Relaxed structures from a DFT study of the recoil ejection of GeH2 from the surface of Si0.5Ge0.5(100)-(2×1), with one H on each dimer atom, then modified (added HF: 2.4 per nm²)

They can include metastable forms, forms that only their symmetry keeps from distorting, and reference structures, such as a clean host or a free molecule. Many lattices were held, and may come from another functional. Learned potentials proposed many of the starting structures, and made any amorphous part.

A slab (3 F, 28 Ge, 27 H and 28 Si atoms), relaxed in r2SCAN with the first 32 atoms held:
86
Lattice="11.0667 0 0 0 11.0667 0 0 0 26.2" pbc="T T F"
H 3.598 0.842 2.015
H 9.121 0.841 2.005
H 4.704 1.916 2.02
H 10.257 1.954 2.036
H 0.807 3.582 2.037
H 6.372 3.599 2.016
H 1.93 4.685 2.029
H 7.483 4.721 2.046
H 9.133 6.326 2.044
H 3.584 6.371 2
H 4.724 7.489 2.036
H 10.237 7.505 2.044
H 0.831 9.102 2.049
H 6.342 9.119 2.042
H 1.928 10.234 2.016
H 7.467 10.225 2.018
Ge 2.767 0 2.959
Ge 8.3 0 2.959
Si 0 2.767 2.959
Ge 5.533 2.767 2.959
Ge 2.767 5.533 2.959
Si 8.3 5.533 2.959
Si 0 8.3 2.959
Si 5.533 8.3 2.959
Si 1.383 1.383 4.343
Ge 6.917 1.383 4.343
Si 4.15 4.15 4.343
Ge 9.683 4.15 4.343
Si 1.383 6.917 4.343
Si 6.917 6.917 4.343
Ge 4.15 9.683 4.343
Ge 9.683 9.683 4.343
Si 2.731 2.79 5.67
Si 0.055 5.527 5.705
Ge 5.552 5.529 5.724
Si 8.275 8.295 5.693
Si 5.541 11.046 5.715
Ge 0.006 0.025 5.77
Ge 8.331 2.754 5.791
Ge 2.723 8.29 5.756
Ge 4.092 1.351 7.017
Ge 9.701 6.929 7.036
Si 1.378 4.129 7.095
Si 6.965 4.189 7.103
Si 1.355 9.675 7.137
Ge 6.911 9.665 7.143
Si 9.725 1.401 7.2
Ge 4.158 6.922 7.181
Ge 5.528 2.779 8.352
Si 8.322 5.589 8.422
Si 2.731 11.018 8.431
Si 0.048 2.774 8.52
Ge 11.035 8.316 8.548
Ge 8.331 0.015 8.589
Ge 2.753 5.477 8.563
Si 5.526 8.302 8.588
Si 1.496 1.399 9.812
Si 6.92 6.842 9.839
Ge 6.814 1.43 9.9
Ge 4.232 4.078 9.939
Ge 9.68 4.218 9.851
Si 4.123 9.749 9.853
Ge 1.367 6.905 9.969
Si 9.604 9.608 9.965
H 0.64 0.61 10.731
H 10.423 10.369 10.937
Si 5.005 0.458 11.122
Ge 7.768 3.322 11.115
Si 6.05 5.073 11.109
Ge 3.294 2.206 11.163
Si 0.082 5.414 11.302
Ge 8.097 8.322 11.265
Ge 2.79 8.377 11.281
H 1.012 4.417 11.898
H 7.053 9.286 11.869
H 3.715 7.535 12.185
H 1.909 9.244 12.202
H 10.433 6.1 12.403
H 8.793 7.615 12.436
H 5.371 0.068 12.512
H 5.732 5.461 12.511
H 2.862 2.555 12.6
F 9.226 1.239 13.133
Si 8.433 2.614 13.25
F 9.416 3.645 13.959
F 7.231 2.358 14.256
